Relaxed surfaces of FeAlN2 (P-4m2)

Miller indices refer to the conventional cell with roughly a = 3.1 Å, c = 17.7 Å. A slab's termination, or an adsorbate's site, needn't be the most stable one. Unless it was free, the lattice is the bulk crystal's, which may come from another functional.

A (118) slab (32 Al, 32 Fe and 64 N atoms, net moment 2 μB), relaxed in r2SCAN:
128
Lattice="4.402 0 0 0 24.9633 0 0 0 25.2054" pbc="T T F"
N 2.282 14.067 7.136
N 2.257 17.26 7.117
N 2.336 20.324 7.146
Fe 3.306 0.059 7.22
N 2.277 1.599 7.218
N 2.276 4.696 7.226
N 2.261 7.801 7.214
N 2.25 10.911 7.187
Fe 3.237 18.732 7.239
N 2.3 23.536 7.185
Fe 3.16 15.648 7.251
Al 3.152 3.153 7.406
Al 3.129 6.252 7.395
Al 3.113 9.357 7.377
Al 3.092 12.466 7.393
Fe 3.052 21.936 7.405
N 0.04 12.47 8.648
Fe 1.122 14.088 8.614
Fe 1.117 17.217 8.633
Fe 1.157 20.337 8.615
N 4.37 21.895 8.648
Al 1.144 1.584 8.697
N 0.048 3.141 8.735
Al 1.119 4.695 8.692
N 0.032 6.247 8.724
Al 1.106 7.8 8.68
N 0.02 9.353 8.702
Al 1.089 10.907 8.652
N 0.021 15.641 8.651
N 0.028 18.768 8.686
Fe 1.128 23.429 8.667
N 0.049 0.063 8.765
N 2.204 10.883 10.218
N 2.21 14.062 10.238
Fe 3.31 15.623 10.243
N 2.203 17.196 10.241
Fe 3.297 18.769 10.25
Al 3.321 0.057 10.287
N 2.224 1.606 10.284
Al 3.324 3.148 10.299
N 2.218 4.696 10.278
Al 3.314 6.243 10.292
N 2.209 7.792 10.265
Al 3.305 9.341 10.275
Fe 3.304 12.484 10.279
N 2.174 20.329 10.255
Fe 3.28 21.901 10.263
N 2.201 23.5 10.314
N 0.011 0.058 11.837
Al 1.119 1.597 11.821
N 0.022 3.145 11.83
Al 1.12 4.691 11.821
N 0.016 6.237 11.82
Al 1.114 7.784 11.812
N 0.015 9.32 11.788
Fe 1.112 10.919 11.818
N 0.013 12.492 11.826
Fe 1.113 14.069 11.816
N 0.004 15.633 11.811
Fe 1.106 17.206 11.805
N 4.394 18.771 11.818
Fe 1.092 20.343 11.825
Al 1.103 23.474 11.837
N 4.399 21.941 11.855
N 2.211 7.762 13.348
Al 3.313 0.049 13.38
N 2.218 1.595 13.37
Al 3.319 3.14 13.375
N 2.219 4.683 13.366
Al 3.315 6.229 13.369
Fe 3.314 9.357 13.394
N 2.21 10.927 13.391
Fe 3.313 12.497 13.402
N 2.206 14.069 13.397
Fe 3.31 15.634 13.391
N 2.205 17.209 13.381
Fe 3.302 18.782 13.394
N 2.205 20.384 13.422
Al 3.305 21.919 13.395
N 2.208 23.467 13.385
N 0.008 0.045 14.924
Al 1.114 1.592 14.899
N 0.014 3.134 14.916
Al 1.115 4.68 14.906
N 0.015 6.208 14.891
Fe 1.111 7.809 14.946
Fe 1.096 17.219 14.93
Al 1.095 20.363 14.935
N 4.4 21.913 14.942
Al 1.104 23.46 14.913
N 0.01 9.361 14.963
Fe 1.107 10.934 14.957
N 0.005 12.508 14.963
Fe 1.106 14.081 14.963
N 0.003 15.641 14.97
N 4.396 18.821 14.992
N 2.225 4.672 16.442
Al 3.31 0.047 16.509
N 2.237 1.6 16.465
Al 3.33 3.154 16.501
Fe 3.32 6.242 16.519
N 2.227 7.824 16.519
N 2.228 10.932 16.531
N 2.212 20.353 16.507
Al 3.297 21.906 16.528
N 2.224 23.458 16.482
Fe 3.351 9.366 16.611
Fe 3.312 12.48 16.569
N 2.218 14.059 16.556
Fe 3.316 15.615 16.594
N 2.234 17.234 16.562
Al 3.281 18.797 16.558
Al 0.94 1.594 17.792
Al 0.883 17.239 17.815
Al 0.903 20.35 17.832
Al 0.917 23.456 17.809
Fe 0.97 7.787 17.907
Fe 0.985 10.944 17.939
N 0.065 0.05 17.977
N 0.061 3.148 17.977
Fe 1.06 4.71 17.972
N 0.076 6.184 18.028
Fe 0.953 14.055 17.951
N 0.041 18.795 18.023
N 0.051 21.907 17.994
N 0.029 9.362 18.072
N 0.05 12.443 18.082
N 0.075 15.636 18.072

A (101) slab (32 Al, 32 Fe and 64 N atoms), relaxed in r2SCAN with the first 48 atoms held:
128
Lattice="6.2283 0 0 -3.1111 17.9506 0 0 0 26.1874" pbc="T T F"
N -0.003 8.165 10.886
N 3.111 8.165 10.886
Al -1.56 9.232 11.074
Al 1.554 9.232 11.074
N 1.553 1.398 11.275
N 4.667 1.398 11.275
Fe -0.005 2.501 11.469
Fe 3.11 2.501 11.469
N -0.003 12.417 11.635
N 3.111 12.417 11.635
Fe -1.56 13.559 11.836
Fe 1.554 13.559 11.836
N 1.553 5.762 12.044
N 4.667 5.762 12.044
Al -0.005 6.828 12.232
Al 3.11 6.828 12.232
N -0.003 16.87 12.419
N 3.111 16.87 12.419
Fe 1.551 0.023 12.614
Fe 4.665 0.023 12.614
N -1.562 10.028 12.795
N 1.553 10.028 12.795
Al -0.005 11.097 12.984
Al 3.11 11.097 12.984
N -0.006 3.372 13.204
N 3.108 3.372 13.204
Al 1.551 4.423 13.389
Al 4.665 4.423 13.389
N -1.562 14.392 13.564
N 1.553 14.392 13.564
Fe -0.005 15.496 13.759
Fe 3.11 15.496 13.759
N -0.006 7.625 13.953
N 3.108 7.625 13.953
Al 1.551 8.691 14.141
Al 4.665 8.691 14.141
N 1.549 0.858 14.342
N 4.664 0.858 14.342
Fe -0.008 1.961 14.536
Fe 3.107 1.961 14.536
N -0.006 11.877 14.702
N 3.108 11.877 14.702
Fe -1.563 13.018 14.903
Fe 1.551 13.018 14.903
N 1.549 5.222 15.111
N 4.664 5.222 15.111
Al -0.008 6.288 15.299
Al 3.107 6.288 15.299
N 0.005 4.425 7.11
N 3.119 4.425 7.11
Al 1.562 5.192 7.482
Al 4.677 5.192 7.482
N -1.551 15.554 7.483
N 1.564 15.554 7.483
Fe -0.026 16.364 7.81
Fe 3.088 16.364 7.81
N 0.007 8.73 7.885
N 3.121 8.73 7.885
Al -1.55 9.538 8.194
Al 1.564 9.538 8.194
N 1.605 2.091 8.299
N 4.719 2.091 8.299
Fe 0.007 2.999 8.37
Fe 3.121 2.999 8.37
N 0.04 13.154 8.716
N 3.154 13.154 8.716
Fe -1.526 14.123 8.752
Fe 1.588 14.123 8.752
N 1.56 6.283 8.99
N 4.674 6.283 8.99
Al 0.003 7.344 9.13
Al 3.117 7.344 9.13
N -0.019 17.47 9.322
N 3.095 17.47 9.322
Fe 1.54 0.642 9.506
Fe 4.654 0.642 9.506
N -1.547 10.62 9.711
N 1.567 10.62 9.711
Al 0.012 11.692 9.885
Al 3.126 11.692 9.885
N 0.003 3.898 10.142
N 3.117 3.898 10.142
Al 1.559 4.936 10.351
Al 4.674 4.936 10.351
N -1.55 14.958 10.499
N 1.564 14.958 10.499
Fe -0.006 16.056 10.682
Fe 3.109 16.056 10.682
N 0.015 16.322 15.498
N 3.129 16.322 15.498
Fe -1.529 17.441 15.701
Fe 1.585 17.441 15.701
N -1.561 9.481 15.866
N 1.553 9.481 15.866
Al -0.003 10.555 16.051
Al 3.111 10.555 16.051
N -0.022 2.835 16.283
N 3.092 2.835 16.283
Al 1.537 3.868 16.499
Al 4.651 3.868 16.499
N -1.574 13.913 16.629
N 1.54 13.913 16.629
Fe -0.015 14.974 16.891
Fe 3.099 14.974 16.891
N -0.007 7.104 17.02
N 3.107 7.104 17.02
Al 1.551 8.129 17.234
Al 4.665 8.129 17.234
Fe -0.078 1.251 17.331
Fe 3.036 1.251 17.331
N 1.485 0.245 17.524
N 4.599 0.245 17.524
N 0.003 11.314 17.838
N 3.118 11.314 17.838
Fe -1.559 12.392 17.758
Fe 1.555 12.392 17.758
N 1.543 4.753 18.144
N 4.657 4.753 18.144
Al -0.014 5.607 18.129
Al 3.1 5.607 18.129
N -0.028 15.798 18.603
N 3.086 15.798 18.603
Fe -1.637 16.698 18.643
Fe 1.477 16.698 18.643
N 1.555 8.938 18.926
N 4.669 8.938 18.926
Al -0.002 9.801 18.901
Al 3.112 9.801 18.901

A (100) slab (32 Al, 32 Fe and 64 N atoms), relaxed in r2SCAN with the first 64 atoms held:
128
Lattice="6.2283 0 0 0 17.6784 0 0 0 25.0396" pbc="T T F"
N 1.553 2.242 10.184
N 4.667 2.242 10.184
Fe 3.11 3.363 10.184
Fe 6.224 3.363 10.184
N 1.553 6.674 10.184
N 4.667 6.674 10.184
Al 3.11 7.756 10.184
Al 6.224 7.756 10.184
N 1.553 11.005 10.184
N 4.667 11.005 10.184
Al 3.11 12.091 10.184
Al 6.224 12.091 10.184
N 1.553 15.436 10.184
N 4.667 15.436 10.184
Fe 3.11 16.558 10.184
Fe 6.224 16.558 10.184
N 3.108 0 11.741
N 6.222 0 11.741
Fe 1.551 1.121 11.741
Fe 4.665 1.121 11.741
N 3.108 4.522 11.741
N 6.222 4.522 11.741
Al 1.551 5.588 11.741
Al 4.665 5.588 11.741
N 3.108 8.839 11.741
N 6.222 8.839 11.741
Al 1.551 9.922 11.741
Al 4.665 9.922 11.741
N 3.108 13.157 11.741
N 6.222 13.157 11.741
Fe 1.551 14.316 11.741
Fe 4.665 14.316 11.741
N 1.549 2.242 13.298
N 4.664 2.242 13.298
Fe 3.107 3.363 13.298
Fe 6.221 3.363 13.298
N 1.549 6.674 13.298
N 4.664 6.674 13.298
Al 3.107 7.756 13.298
Al 6.221 7.756 13.298
N 1.549 11.005 13.298
N 4.664 11.005 13.298
Al 3.107 12.091 13.298
Al 6.221 12.091 13.298
N 1.549 15.436 13.298
N 4.664 15.436 13.298
Fe 3.107 16.558 13.298
Fe 6.221 16.558 13.298
N 3.105 0 14.855
N 6.219 0 14.855
Fe 1.548 1.121 14.855
Fe 4.662 1.121 14.855
N 3.105 4.522 14.855
N 6.219 4.522 14.855
Al 1.548 5.588 14.855
Al 4.662 5.588 14.855
N 3.105 8.839 14.855
N 6.219 8.839 14.855
Al 1.548 9.922 14.855
Al 4.662 9.922 14.855
N 3.105 13.157 14.855
N 6.219 13.157 14.855
Fe 1.548 14.316 14.855
Fe 4.662 14.316 14.855
N 1.592 2.283 7.083
N 4.707 2.283 7.083
N 1.551 6.719 7.117
N 4.665 6.719 7.117
N 1.557 11.048 7.097
N 4.671 11.048 7.097
N 1.607 15.497 7.078
N 4.721 15.497 7.078
Fe 3.096 3.209 7.219
Fe 6.21 3.209 7.219
Fe 3.106 16.425 7.198
Fe 6.22 16.425 7.198
Al 3.108 7.563 7.284
Al 6.222 7.563 7.284
Al 0 11.897 7.269
Al 3.114 11.897 7.269
N 0.001 0.01 8.609
N 3.115 0.01 8.609
Fe 1.553 1.126 8.58
Fe 4.667 1.126 8.58
N 3.106 4.524 8.615
N 6.22 4.524 8.615
Al 1.55 5.57 8.595
Al 4.664 5.57 8.595
N 3.11 8.862 8.622
N 6.224 8.862 8.622
Al 1.554 9.919 8.592
Al 4.668 9.919 8.592
N 0.005 13.186 8.609
N 3.12 13.186 8.609
Fe 1.563 14.343 8.58
Fe 4.677 14.343 8.58
N 1.536 2.243 16.435
N 4.65 2.243 16.435
N 1.544 6.68 16.419
N 4.658 6.68 16.419
N 1.547 11.038 16.427
N 4.661 11.038 16.427
Al 3.105 12.11 16.442
Al 6.219 12.11 16.442
N 1.555 15.463 16.432
N 4.67 15.463 16.432
Fe 3.093 3.351 16.47
Fe 6.207 3.351 16.47
Al 3.101 7.744 16.45
Al 6.216 7.744 16.45
Fe 3.108 16.574 16.456
Fe 6.222 16.574 16.456
Al 1.534 5.375 17.75
Al 4.648 5.375 17.75
Al 1.546 9.731 17.751
Al 4.66 9.731 17.751
Fe 1.518 0.977 17.852
Fe 4.632 0.977 17.852
N 3.103 8.887 17.927
N 6.217 8.887 17.927
N 3.105 13.294 17.889
N 6.219 13.294 17.889
Fe 1.543 14.243 17.897
Fe 4.657 14.243 17.897
N 0.018 0.047 17.964
N 3.132 0.047 17.964
N 3.091 4.55 17.998
N 6.205 4.55 17.998

A (104) slab (40 Al, 40 Fe and 80 N atoms, net moment 2 μB), relaxed in r2SCAN with the first 42 atoms held:
160
Lattice="6.2283 0 0 0.0122 21.6262 0 0 0 25.0544" pbc="T T F"
Al 3.116 10.78 10.274
Al 6.23 10.78 10.274
Fe 1.56 13.496 10.283
Fe 4.674 13.496 10.283
N 1.553 2.765 12.246
N 4.667 2.765 12.246
N 3.111 5.432 12.22
N 6.225 5.432 12.22
N 1.556 8.099 12.195
N 4.67 8.099 12.195
N 3.114 10.755 12.161
N 6.228 10.755 12.161
N 1.559 13.515 12.201
N 4.673 13.515 12.201
N 3.117 16.245 12.22
N 6.231 16.245 12.22
N 1.562 18.975 12.239
N 4.676 18.975 12.239
N 3.108 0.109 12.279
N 6.222 0.109 12.279
Al 1.554 6.317 12.844
Al 4.668 6.317 12.844
Al 3.113 8.987 12.82
Al 6.227 8.987 12.82
Fe 1.557 11.702 12.829
Fe 4.671 11.702 12.829
Fe 3.116 14.432 12.848
Fe 6.23 14.432 12.848
Al 1.551 0.98 12.893
Al 4.665 0.98 12.893
Al 3.11 3.65 12.869
Al 6.224 3.65 12.869
Fe 1.56 17.161 12.866
Fe 4.674 17.161 12.866
Fe 3.119 19.891 12.884
Fe 6.233 19.891 12.884
N 1.549 0.971 14.791
N 4.664 0.971 14.791
N 1.559 17.181 14.784
N 4.673 17.181 14.784
N 3.117 19.941 14.825
N 6.231 19.941 14.825
N 1.575 11.768 7.219
N 1.571 6.23 7.251
N 0.033 14.538 7.327
N 3.112 14.572 7.343
N 1.457 17.267 7.259
N 4.8 17.288 7.308
N 6.185 19.761 7.315
N 3.048 19.943 7.298
N 4.72 1.096 7.431
N 0.035 3.486 7.376
N 3.132 3.475 7.378
N 4.683 6.236 7.412
N 0.015 9.004 7.373
N 3.12 9.002 7.371
N 4.68 11.782 7.386
N 1.612 1.058 7.454
Al 0.085 7.149 7.733
Al 3.054 7.15 7.735
Al 1.57 10.015 7.707
Al 0.077 12.663 7.684
Al 3.062 12.683 7.691
Fe 1.549 15.412 7.749
Fe 4.694 15.39 7.741
Fe 3.109 18.113 7.712
Fe 4.677 20.795 7.732
Al 4.698 4.4 7.805
Al 1.577 4.49 7.761
Al 4.679 9.938 7.768
Fe 0.013 18.073 7.784
Fe 1.54 20.77 7.768
Fe 0.021 1.81 7.857
Fe 3.129 1.811 7.855
N 6.221 18.063 9.623
N 0.005 1.87 9.747
N 3.119 1.867 9.734
N 1.567 4.521 9.728
N 4.679 4.525 9.729
N 3.125 7.213 9.69
N 6.229 7.212 9.689
N 1.56 9.896 9.671
N 4.674 9.899 9.685
N 0.011 12.582 9.657
N 3.112 12.584 9.661
N 1.561 15.343 9.658
N 4.671 15.343 9.664
N 3.129 18.062 9.656
N 1.569 20.736 9.717
N 4.677 20.747 9.694
Al 1.561 2.768 10.326
Al 4.675 2.761 10.332
Al 0.015 5.434 10.296
Al 3.114 5.435 10.296
Al 1.562 8.109 10.272
Al 4.676 8.1 10.277
Fe 3.109 16.234 10.283
Fe 6.221 16.213 10.29
Fe 1.588 18.933 10.312
Fe 4.68 18.938 10.303
Fe 3.116 21.614 10.334
Fe 6.227 21.624 10.324
N 0.008 8.948 14.718
N 3.121 8.943 14.72
N 3.11 3.627 14.788
N 6.226 3.616 14.793
N 1.556 6.273 14.771
N 4.673 6.281 14.763
N 1.528 11.717 14.751
N 4.643 11.715 14.751
N 3.145 14.45 14.771
N 0.033 14.45 14.77
Al 1.553 4.509 15.342
Al 4.67 4.518 15.329
Al 1.554 20.8 15.328
Al 4.68 20.803 15.346
Al 6.219 1.84 15.397
Al 3.107 1.851 15.355
Al 3.115 7.207 15.367
Al 6.23 7.214 15.363
Fe 1.578 9.924 15.418
Fe 4.69 9.922 15.418
Fe 3.077 12.631 15.436
Fe 6.191 12.632 15.436
Fe 1.591 15.329 15.45
Fe 4.705 15.327 15.448
Fe 3.118 18.041 15.395
Fe 6.229 18.045 15.388
N 3.105 1.825 17.272
N 6.202 1.819 17.315
N 4.67 4.427 17.307
N 3.106 7.024 17.288
N 6.227 7.045 17.284
N 1.552 20.808 17.301
N 1.55 4.399 17.364
N 1.464 9.799 17.377
N 4.583 9.791 17.376
N 0.061 12.539 17.395
N 3.171 12.533 17.396
N 1.504 15.303 17.414
N 4.617 15.295 17.412
N 4.675 20.835 17.393
N 3.103 18.174 17.573
N 6.211 18.169 17.55
Al 3.078 0.07 17.739
Al 6.224 5.325 17.707
Fe 3.02 10.72 17.747
Fe 6.129 10.728 17.748
Fe 1.621 13.464 17.749
Fe 4.731 13.456 17.748
Fe 3.061 16.225 17.733
Fe 6.168 16.224 17.729
Al 1.54 19.01 17.67
Al 4.661 19.018 17.695
Al 3.112 5.309 17.75
Fe 1.551 8.009 17.789
Fe 4.65 8 17.789
Al 0.026 0.078 18.007
Al 1.546 2.616 17.997
Al 4.648 2.671 17.964

A (102) slab (32 Al, 32 Fe and 64 N atoms), relaxed in r2SCAN with the first 48 atoms held:
128
Lattice="6.2283 0 0 0.0061 18.7435 0 0 0 25.5377" pbc="T T F"
N 3.108 10.34 10.718
N 6.222 10.34 10.718
N 3.105 1.16 10.786
N 6.219 1.16 10.786
Al 1.548 2.166 11.14
Al 4.662 2.166 11.14
Fe 1.551 11.433 11.104
Fe 4.665 11.433 11.104
N 1.549 7.792 11.472
N 4.664 7.792 11.472
N 1.553 17.236 11.497
N 4.667 17.236 11.497
Al 3.107 8.816 11.833
Al 6.221 8.816 11.833
Fe 3.11 18.293 11.87
Fe 6.224 18.293 11.87
N 3.105 5.232 12.221
N 6.219 5.232 12.221
N 3.108 14.604 12.221
N 6.222 14.604 12.221
Al 1.548 6.254 12.581
Al 4.662 6.254 12.581
Fe 1.551 15.661 12.593
Fe 4.665 15.661 12.593
N 1.549 11.972 12.944
N 4.664 11.972 12.944
N 1.546 2.672 12.97
N 4.661 2.672 12.97
Al 3.104 3.693 13.33
Al 6.218 3.693 13.33
Fe 3.107 13.03 13.317
Fe 6.221 13.03 13.317
N 3.102 0.125 13.723
N 6.216 0.125 13.723
N 3.105 9.305 13.656
N 6.219 9.305 13.656
Fe 1.548 10.398 14.041
Fe 4.662 10.398 14.041
Al 1.545 1.131 14.078
Al 4.659 1.131 14.078
N 1.546 6.758 14.409
N 4.661 6.758 14.409
N 1.549 16.202 14.435
N 4.664 16.202 14.435
Al 3.104 7.782 14.77
Al 6.218 7.782 14.77
Fe 3.107 17.258 14.807
Fe 6.221 17.258 14.807
N 1.567 14.062 7.146
N 4.681 14.062 7.146
N 1.57 4.681 7.221
N 4.684 4.681 7.221
Al 0.013 5.45 7.626
Al 3.127 5.45 7.626
Fe 3.087 14.837 7.577
Fe 6.201 14.837 7.577
N 0.035 11.61 8.028
N 3.149 11.61 8.028
N 0.019 2.083 8.063
N 3.133 2.083 8.063
Al 1.573 3.114 8.192
Al 4.688 3.114 8.192
Fe 1.578 12.497 8.191
Fe 4.692 12.497 8.191
N 1.572 8.9 8.619
N 4.686 8.9 8.619
N 1.605 18.511 8.739
N 4.719 18.511 8.739
Al 0.015 9.826 8.804
Al 3.129 9.826 8.804
Fe 0.005 0.604 8.973
Fe 3.119 0.604 8.973
N 0.006 6.283 9.295
N 3.121 6.283 9.295
N 3.062 15.735 9.255
N 6.177 15.735 9.255
Al 1.563 7.349 9.579
Al 4.677 7.349 9.579
Fe 1.51 16.796 9.599
Fe 4.624 16.796 9.599
N 1.546 13.053 10.013
N 4.66 13.053 10.013
N 1.558 3.692 10.075
N 4.672 3.692 10.075
Al 3.115 4.729 10.387
Al 6.229 4.729 10.387
Fe 3.089 14.096 10.36
Fe 6.203 14.096 10.36
N 3.101 4.186 15.187
N 6.215 4.186 15.187
N 0.008 13.555 15.177
N 3.122 13.555 15.177
Al 1.545 5.212 15.459
Al 4.659 5.212 15.459
Fe 1.57 14.603 15.566
Fe 4.685 14.603 15.566
N 1.538 1.645 15.924
N 4.652 1.645 15.924
N 1.541 10.97 15.903
N 4.655 10.97 15.903
Al 3.096 2.639 16.304
Al 6.211 2.639 16.304
Fe 3.094 11.987 16.338
Fe 6.208 11.987 16.338
N 3.115 8.209 16.644
N 6.23 8.209 16.644
Al 1.522 0.023 16.774
Al 4.637 0.023 16.774
Fe 1.555 9.314 16.776
Fe 4.669 9.314 16.776
N 3.085 17.886 16.866
N 6.199 17.886 16.866
N 1.547 5.7 17.428
N 4.661 5.7 17.428
N 1.482 15.041 17.488
N 4.596 15.041 17.488
Fe 3.034 16.043 17.533
Fe 6.148 16.043 17.533
Al 3.104 6.689 17.593
Al 6.219 6.689 17.593
N 3.1 3.173 18.094
N 6.214 3.173 18.094
N 3.102 12.477 18.165
N 6.216 12.477 18.165
Al 1.543 4.015 18.25
Al 4.657 4.015 18.25
Fe 1.486 13.364 18.368
Fe 4.6 13.364 18.368
